Relaxed structures: amorphous Ga50In20Zn18Sn12 oxide

A learned potential made each cell by melting and quenching, and DFT then relaxed it at 0 K.

A cell of the glass, with its volume free (Ga20In8O59Sn5Zn7), relaxed in r2SCAN+rVV10:
99
Lattice="10.6572 0 0 0 10.6572 0 0 0 10.6572" pbc="T T T"
O 1.274 0.67 0.013
Zn 10.634 5.318 0.036
O 3.456 8.938 0.009
O 5.996 5.949 0.102
In 7.652 1.773 0.204
O 5.661 2.518 0.242
Ga 10.547 10.096 0.296
O 2.787 6.369 0.409
Zn 1.309 2.532 0.746
O 0.784 8.498 0.724
O 5.926 9.597 1.157
O 7.593 7.126 1.639
O 4.231 4.748 1.675
In 7.939 9.33 1.744
O 10.338 2.574 1.831
O 0.819 5.062 1.788
O 2.802 2.444 1.992
Sn 4.831 2.863 2.037
Ga 6.037 5.887 2.009
In 4.068 9.246 2.027
O 7.822 0.902 2.067
O 10.071 10.238 2.149
Sn 2.635 5.894 2.335
O 6.57 3.927 2.418
O 4.514 7.187 2.452
Ga 0.762 8.888 2.658
O 2.323 10.083 2.814
O 4.816 1.043 2.945
Ga 10.399 4.086 3.037
Ga 9.638 1.308 3.093
O 1.79 7.435 3.221
Zn 8.346 7.145 3.517
Sn 2.64 1.26 3.637
O 9.084 5.407 3.58
In 6.57 0.224 3.816
O 7.534 8.953 3.835
O 6.453 6.065 3.931
O 10.096 8.161 3.929
O 9.107 3 3.995
Ga 7.599 4.279 3.963
O 4.912 9.201 4.2
O 0.711 1.401 4.266
O 3.397 5.68 4.288
O 0.952 4.542 4.492
Zn 0.524 6.602 4.543
Sn 4.782 7.144 4.487
O 8.575 0.565 4.592
O 3.673 2.844 4.592
O 6.881 3.248 5.354
Ga 2.734 4.322 5.405
In 9.069 9.354 5.455
O 2.76 0.542 5.586
O 5.654 0.808 5.675
Zn 8.465 2.18 5.717
Ga 5.181 2.766 5.905
O 3.109 8.27 5.917
Sn 4.195 9.915 5.945
Zn 10.635 3.928 6.108
Ga 0.881 0.892 6.157
O 0.308 9.785 6.248
O 4.378 4.376 6.418
O 0.749 6.893 6.432
O 5.467 7.231 6.373
O 10.089 2.077 6.694
O 8.654 7.733 6.825
Ga 1.52 8.489 6.811
O 1.752 4.157 6.999
O 9.235 4.71 7.101
O 8.04 10.365 7.23
Ga 4.879 5.741 7.44
Ga 6.994 7.373 7.42
Ga 6.404 0.585 7.529
O 5.171 9.791 7.645
O 5.644 2.304 7.766
O 1.478 1.217 7.933
In 10.006 6.441 7.866
O 6.61 5.643 8.052
Zn 7.939 4.399 8.532
O 3.616 6.201 8.649
O 1.794 9.011 8.608
Ga 2.103 4.749 8.708
In 10.399 2.141 8.803
Ga 8.247 9.837 9.042
O 6.86 8.223 9.09
Ga 2.239 0.118 9.202
O 0.991 6.313 9.226
Ga 4.638 2.366 9.343
O 6.797 0.353 9.461
O 3.936 0.704 9.511
O 8.56 2.956 9.508
O 3.602 3.857 9.597
O 8.961 5.94 9.746
O 9.49 0.449 9.754
O 0.841 3.676 9.795
In 5.2 9.598 9.807
Ga 2.02 7.794 10.103
Ga 4.266 5.482 10.355
Ga 7.625 7.027 10.428
O 8.832 8.818 10.535

A cell of the glass, with its volume free (Ga20In8O59Sn5Zn7), relaxed in r2SCAN+rVV10:
99
Lattice="10.5967 0 0 0 10.5967 0 0 0 10.5967" pbc="T T T"
O 3.669 8.3 0.165
Ga 7.389 0.19 0.301
O 3.14 5.421 0.321
O 9.368 10.511 0.318
O 5.349 0.532 0.511
Ga 4.842 2.355 0.516
O 0.3 2.885 0.474
Ga 1.977 2.093 0.574
Ga 2.304 7.173 0.812
Sn 7.626 7.164 0.763
O 6.756 8.969 0.932
O 5.741 6.304 1.015
Ga 4.917 9.366 1
O 0.316 6.059 1.05
O 6.188 3.274 1.406
O 8.11 5.237 1.426
In 9.896 1.308 1.716
O 3.377 2.895 1.665
O 1.032 8.701 1.683
Sn 10.118 4.413 1.784
O 1.559 0.89 1.971
O 7.749 0.628 2.105
Ga 2.888 4.771 2.088
Ga 6.209 5.006 2.328
O 8.931 7.758 2.513
O 9.116 2.98 2.62
O 2.412 6.637 2.621
Ga 0.329 7.213 2.723
O 4.43 9.092 2.744
O 1.33 3.99 2.822
O 4.427 5.051 3.045
Zn 8.402 9.595 2.955
In 7.023 2.206 3.168
Ga 1.148 9.892 3.215
O 6.52 6.716 3.399
In 3.032 1.838 3.48
O 10.052 0.091 3.557
O 10.052 5.661 3.647
O 5.078 1.306 3.678
In 4.329 7.252 3.716
O 6.559 4.099 4.013
Ga 5.249 10.133 4.088
Sn 8.294 6.568 4.197
O 0.916 8.251 4.228
O 6.994 9.607 4.289
O 2.324 0.121 4.41
In 0.957 4.49 4.818
O 3.161 3.388 4.884
Ga 4.774 4.432 4.878
O 8.121 2.178 4.953
O 9.04 8.064 5.316
O 4.325 6.156 5.416
O 4.436 9.179 5.417
In 9.822 1.102 5.489
O 0.579 2.705 5.767
Ga 7.547 3.687 5.831
O 8.249 5.439 5.883
Ga 7.674 9.207 5.924
O 1.292 6.071 6.024
Ga 2.862 9.876 6.017
Sn 0.358 7.92 6.188
O 5.787 3.998 6.398
O 0.367 10.02 6.392
Zn 2.377 2.629 6.582
O 8.281 0.136 6.651
Zn 3.089 6.399 6.784
O 6.815 8.02 6.984
O 2.262 8.356 7.015
O 2.653 0.777 7.188
O 8.182 3.14 7.524
O 3.301 3.85 7.709
In 7.988 6.417 7.775
O 9.944 7.273 7.804
Ga 0.901 0.341 7.942
O 5.667 1.67 8.042
Ga 5.078 3.419 7.965
Sn 7.736 1.298 8.192
O 10.126 1.499 8.196
Zn 9.95 3.446 8.433
Ga 6.118 8.744 8.54
O 4.421 9.411 8.481
O 3.703 6.588 8.623
Zn 4.1 0.686 8.673
O 0.652 4.754 8.857
Ga 2.868 8.407 8.92
Zn 2.488 4.842 9.129
O 7.229 10.113 9.098
O 8.682 5.112 9.287
O 1.623 10.003 9.339
O 6.514 7.081 9.358
Ga 10.358 6.257 9.474
O 5.539 4.237 9.571
O 1.361 7.435 9.772
O 3.346 2.001 9.921
Ga 4.936 6.014 9.948
O 7.751 1.965 10.097
O 9.184 7.616 10.224
Zn 7.449 3.897 10.322
In 0.066 9.084 10.415

A cell of the glass, with its volume free (Ga20In8O59Sn5Zn7), relaxed in r2SCAN+rVV10:
99
Lattice="10.6594 0 0 0 10.6594 0 0 0 10.6594" pbc="T T T"
Ga 4.836 10.319 0.197
O 0.589 1.436 0.338
O 9.982 3.846 0.546
Ga 1.626 5.302 0.565
O 2.63 6.892 0.65
Ga 8.026 8.8 0.75
O 7.906 1.915 0.941
Zn 2.288 2.041 0.931
O 2.75 3.933 1.022
O 4.948 5.727 1.183
O 0.169 9.445 1.247
O 5.502 2.838 1.427
Ga 6.75 5.811 1.393
O 0.329 6.042 1.792
O 7.302 7.498 1.837
In 1.408 7.95 1.923
Ga 4.313 4.13 2.028
O 5.196 10.469 1.953
Sn 8.907 3.282 2.086
O 8.202 10.018 2.187
In 6.605 1.138 2.641
O 7.761 4.865 2.67
Ga 10.021 10.285 2.684
O 2.809 1.821 2.811
O 2.735 9.195 2.891
Zn 3.726 0.179 3.313
O 10.544 1.173 3.447
O 10.378 3.655 3.441
Ga 0.478 5.471 3.602
O 8.024 2.342 3.692
Ga 1.466 2.628 3.703
In 7.731 8.224 3.724
O 4.968 4.276 3.787
O 2.042 4.46 3.797
O 1.43 7.197 3.967
O 9.75 8.864 3.985
O 5.29 1.195 4.374
Ga 3.011 8.297 4.499
In 7.086 4.609 4.654
Zn 3.474 5.261 4.736
Ga 9.693 2.31 4.793
O 4.245 6.981 4.813
O 9.915 6.127 4.898
O 7.086 6.712 5.007
O 6.806 9.563 4.967
Zn 4.746 2.802 5.207
O 3.785 9.873 5.198
O 1.026 2.256 5.507
Sn 0.136 7.921 5.465
O 8.895 3.794 5.888
Ga 5.436 10.637 5.859
Ga 5.607 7.261 6.02
O 6.35 3.371 6.142
Zn 8.23 10.072 6.137
O 9.152 1.242 6.231
O 2 8.129 6.249
O 3.498 3.954 6.278
O 10.138 9.572 6.616
Ga 9.753 5.285 6.693
Ga 7.747 2.484 6.927
O 0.963 5.074 6.905
O 6.837 0.715 6.995
Sn 1.679 3.266 7.127
O 5.645 5.786 7.135
O 5.139 8.691 7.165
In 3.021 9.621 7.241
O 4.196 0.718 7.251
O 10.169 7.095 7.255
Ga 10.595 0.704 7.383
Ga 4.226 4.652 7.917
O 7.749 8.902 7.94
O 1.652 0.331 8.032
O 0.073 2.499 8.039
O 8.575 5.307 8.234
Zn 1.559 6.612 8.297
Sn 9.708 8.584 8.503
Ga 6.788 5.458 8.602
O 3.032 3.129 8.652
O 3.412 6.08 8.785
Ga 6.045 8.48 8.813
In 7.539 0.348 8.936
Ga 3.866 1.496 8.859
O 8.006 2.427 8.865
O 5.634 3.999 8.983
O 9.661 10.622 9.017
O 0.997 8.479 9.109
O 0.737 5.427 9.634
O 5.577 1.201 9.742
O 6.12 6.852 9.672
Zn 10.132 2.485 9.844
O 4.365 8.784 9.845
In 1.131 10.336 10.115
In 9.451 5.626 10.2
Ga 4.214 6.852 10.335
O 9.04 7.732 10.256
O 6.778 9.63 10.312
O 3.173 0.581 10.401
Sn 6.577 2.924 10.388
O 7.49 4.816 10.654

A cell of the glass, with its volume free (Ga20In8O58Sn4Zn8), relaxed in r2SCAN+rVV10:
98
Lattice="10.728 0 0 0 10.728 0 0 0 10.728" pbc="T T T"
O 7.51 4.96 0.111
O 6.236 2.403 0.253
O 1.493 7.242 0.53
Zn 0.699 0.129 0.589
Ga 10.723 3.117 0.567
O 8.053 10.643 0.578
Ga 3.147 2.119 0.77
In 9.224 5.667 0.817
O 2.38 9.926 0.847
O 1.307 1.937 0.995
Sn 5.741 4.379 1.047
O 10.226 9.454 1.389
O 3.691 3.774 1.506
O 4.185 1.044 1.835
Ga 5.977 7.936 1.8
O 10.005 4.035 1.98
Ga 0.565 7.992 1.955
O 5.708 6.131 2.096
Zn 5.979 1.588 2.169
O 9.928 6.801 2.344
Ga 3.452 10.183 2.405
O 4.38 8.598 2.491
Zn 8.547 10 2.561
O 6.207 3.462 2.806
O 7.469 8.336 2.816
O 7.281 0.632 3.177
Ga 3.297 3.937 3.28
O 1.63 8.135 3.429
O 2.095 0.162 3.497
Ga 10.475 4.423 3.684
O 7.72 5.546 3.872
O 1.57 4.103 4.03
O 3.955 5.446 4.03
Sn 8.781 7.258 3.998
Ga 5.849 5.687 4.056
O 9.628 9.12 4.122
Zn 7.537 3.469 4.255
In 3.465 7.555 4.332
O 3.86 2.529 4.364
O 9.416 3.075 4.496
O 4.588 10.521 4.599
Ga 6.383 0.172 4.689
In 0.802 9.704 4.666
O 10.267 5.932 4.751
Ga 2.914 1.006 4.931
O 5.497 7.334 4.938
O 6.091 4.316 5.588
O 1.032 1.103 5.705
Ga 1.977 4.761 5.787
O 2.689 9.04 5.812
O 6.625 1.66 5.856
Ga 10.415 2.398 5.857
O 7.311 9.885 5.954
Sn 4.868 2.721 6.14
O 2.438 6.499 6.052
O 8.431 7.137 6.129
O 0.36 4.073 6.52
Ga 9.801 5.582 6.522
In 6.542 7.988 6.572
Zn 4.193 10.017 6.615
O 3.654 1.137 6.719
O 3.19 3.773 6.767
O 0.32 9.343 6.765
Ga 1.641 7.921 6.965
O 9.425 1.4 7.122
Ga 7.769 0.462 7.236
Zn 9.437 8.399 7.27
O 0.039 6.838 7.528
O 8.771 4.505 7.641
In 6.767 4.57 7.613
O 5.21 8.972 7.802
In 0.503 0.433 7.854
O 5.426 3.113 8.045
O 6.053 6.463 8.025
O 8.288 9.461 8.381
Ga 2.515 3.336 8.477
O 0.966 2.332 8.564
Zn 9.942 3.3 8.632
O 2.292 7.903 8.726
O 7.084 1.207 8.767
In 3.979 6.352 8.83
O 2.325 5.129 8.927
Ga 5.279 1.741 9.352
In 0.712 6.391 9.479
Ga 5.528 9.227 9.622
O 0.054 10.153 9.606
O 3.528 2.412 9.73
O 4.793 0.078 9.929
Zn 6.676 6.487 9.964
O 5.118 5.156 10.067
O 9.48 7.27 10.097
O 10.578 4.619 10.17
O 9.446 2.257 10.275
O 4.376 7.878 10.32
Sn 9.044 9.222 10.283
Ga 7.824 1.503 10.441
Ga 2.673 8.492 10.534
O 6.84 8.298 10.72

A cell of the glass, with its volume free (Ga20In8O59Sn5Zn7), relaxed in r2SCAN+rVV10:
99
Lattice="10.7262 0 0 0 10.7262 0 0 0 10.7262" pbc="T T T"
O 2.206 6.444 0.073
O 5.627 2.974 0.262
O 1.642 3.79 0.309
O 2.61 0.809 0.379
In 8.833 0.833 0.436
Ga 10.498 3.756 0.356
In 5.539 4.976 0.383
O 10.039 7.597 0.539
O 5.039 6.924 0.654
O 7.357 8.491 0.659
O 10.547 1.932 0.758
Ga 1.157 7.78 0.985
In 4.002 10.088 1.144
O 5.94 0.246 1.174
In 8.318 6.621 1.201
O 9.602 4.863 1.513
Ga 1.262 1.145 1.61
Ga 6.007 1.987 1.758
O 2.802 8.376 1.782
Zn 2.396 4.319 1.972
O 7.799 2.265 2.142
O 6.939 5.081 2.146
O 8.708 10.478 2.118
O 0.773 10.252 2.23
O 4.068 5.109 2.361
Sn 6.949 9.507 2.353
Sn 4.277 7.11 2.558
Ga 8.469 3.976 2.701
O 5.136 8.871 2.7
O 1.945 2.388 2.971
O 0.537 7.747 2.958
Zn 9.915 9.193 2.96
O 3.452 0.101 3.101
O 8.154 7.856 3.071
O 5.052 2.637 3.201
O 9.753 2.746 3.546
O 1.285 4.886 3.464
In 2.06 9.393 3.647
Ga 8.517 1.2 3.724
Ga 3.553 1.75 3.794
Zn 5.426 4.527 3.806
O 6.879 0.107 3.877
Ga 0.64 3.28 4.108
Ga 1.24 6.552 4.161
O 5.553 6.588 4.179
O 8.336 4.974 4.338
Ga 7.425 6.633 4.284
O 2.987 7.446 4.328
O 9.753 10.644 4.382
O 7.734 2.09 5.251
In 6.035 0.786 5.603
O 3.891 1.706 5.625
O 1.403 9.922 5.582
O 5.986 4.239 5.732
Ga 7.797 3.837 5.768
O 0.584 6.539 5.824
Zn 4.447 7.644 5.757
O 1.032 2.977 5.857
O 8.015 7.297 5.887
O 5.414 9.406 6.246
Sn 10.158 10.391 6.249
O 3.376 4.545 6.549
Ga 2.733 2.785 6.624
Zn 9.619 6.494 6.632
O 8.274 9.881 6.812
Ga 6.984 8.389 6.939
Zn 1.996 5.941 6.982
O 8.962 4.524 7.057
O 5.569 6.856 7.186
Ga 1.918 9.14 7.205
O 9.816 1.273 7.429
Sn 5.136 4.965 7.453
O 2.896 7.621 7.514
O 6.464 1.003 7.615
O 0.089 8.97 7.555
In 10.649 3.237 7.768
O 2.851 10.416 8.106
Ga 8.22 0.44 8.231
O 1.929 2.413 8.276
In 4.982 10.197 8.276
O 6.615 3.979 8.433
O 1.069 4.997 8.355
O 9.212 6.836 8.514
O 6.672 8.885 8.693
Ga 8.313 5.111 8.87
O 4.521 1.395 9.116
Ga 6.108 2.324 9.242
Ga 2.715 1.135 9.306
O 4.129 4.931 9.292
Sn 10.085 8.426 9.41
O 9.544 3.846 9.529
Zn 2.955 7.848 9.582
O 9.192 10.177 9.596
O 7.755 1.608 9.658
Ga 2.294 4.937 9.712
O 4.437 9.062 10.035
O 7.204 6.021 10.121
O 1.244 8.8 10.056
Ga 6.087 7.957 10.186

A cell of the glass, with its volume free (Ga20In8O59Sn5Zn7), relaxed in r2SCAN+rVV10:
99
Lattice="10.7716 0 0 0 10.7716 0 0 0 10.7716" pbc="T T T"
Ga 5.454 5.901 0.103
O 2.107 3.544 0.159
In 8.973 1.183 0.377
Ga 4.919 0.524 0.609
O 7.425 2.572 0.563
O 2.954 0.701 0.819
O 1.012 6.497 0.868
O 0.363 9.507 0.908
O 9.177 5.686 1.15
Zn 4.675 8.597 1.248
Ga 8.377 4.025 1.286
Ga 1.649 8.169 1.33
Ga 3.04 2.563 1.387
O 10.019 2.928 1.421
Zn 7.643 8.976 1.493
O 4.996 6.758 1.635
O 4.829 2.144 1.775
O 5.855 10.083 1.935
O 8.587 10.685 1.868
O 3.049 8.94 2.195
In 10.266 6.352 2.708
Sn 10.197 9.834 2.697
Zn 2.546 -0.001 2.787
O 7.35 4.29 2.85
O 8.891 8.222 2.769
O 0.699 0.654 2.897
O 2.333 2.704 3.083
O 0.695 8.053 3.109
Sn 0.218 2.666 3.293
In 6.058 2.787 3.277
O 0.487 4.708 3.605
Zn 5.014 6.705 3.561
Ga 5.684 10.421 3.756
O 6.774 1.091 4.115
O 9.187 2.516 4.121
O 3.933 0.048 4.162
Ga 7.775 5.133 4.474
O 6.578 6.525 4.516
O 9.247 6.198 4.558
O 3.425 7.027 4.556
Ga 1.773 7.797 4.568
Zn 8.085 7.904 4.595
O 9.571 10.355 4.559
O 6.563 9.216 4.833
Ga 8.461 1.065 4.878
O 5.022 3.361 4.997
In 3.03 2.846 5.128
O 1.457 9.486 5.26
O 0.83 2.836 5.387
Ga 0.734 4.853 5.483
O 0.979 6.793 5.918
O 7.497 4.072 5.965
O 2.561 4.732 5.99
Ga 10.533 9.699 5.997
In 3.271 10.077 6.064
Ga 3.406 6.348 6.375
O 9.345 8.354 6.396
O 2.614 1.29 6.492
Ga 6.663 9.924 6.53
O 8.028 0.399 6.6
Ga 5.722 3.932 6.697
O 5.085 0.014 6.863
O 10.214 5.013 6.851
O 5.146 5.735 6.886
Ga 10.156 6.853 7.037
O 3.515 8.13 7.008
Ga 0.825 1.923 7.066
O 0.074 0.108 7.371
O 9.688 2.353 7.474
O 4.213 3.282 7.721
Sn 8.667 4.049 7.695
O 6.595 8.618 7.796
Ga 6.262 6.813 7.872
Ga 9.183 0.689 8.099
O 7.966 6.083 8.096
In 4.126 1.265 8.175
O 6.829 3.353 8.263
O 1.497 2.908 8.501
O 2.42 5.905 8.723
O 2.842 10.497 8.682
O 10.365 7.06 8.967
In 3.877 8.62 8.974
Sn 3 4.081 9.144
O 5.187 6.983 9.41
O 8.12 0.156 9.471
O 9.483 4.319 9.583
Zn 6.993 9.368 9.555
Ga 1.22 6.77 9.813
O 10.653 1.184 9.938
O 5.241 1.592 9.894
Ga 6.229 3.214 10.025
Sn 8.725 6.256 10.046
Zn 0.252 3.166 10.172
O 2.167 8.381 10.164
In 1.445 10.612 10.219
O 4.641 4.277 10.369
O 5.127 9.634 10.36
O 7.075 5.047 10.649
O 7.778 7.951 10.627
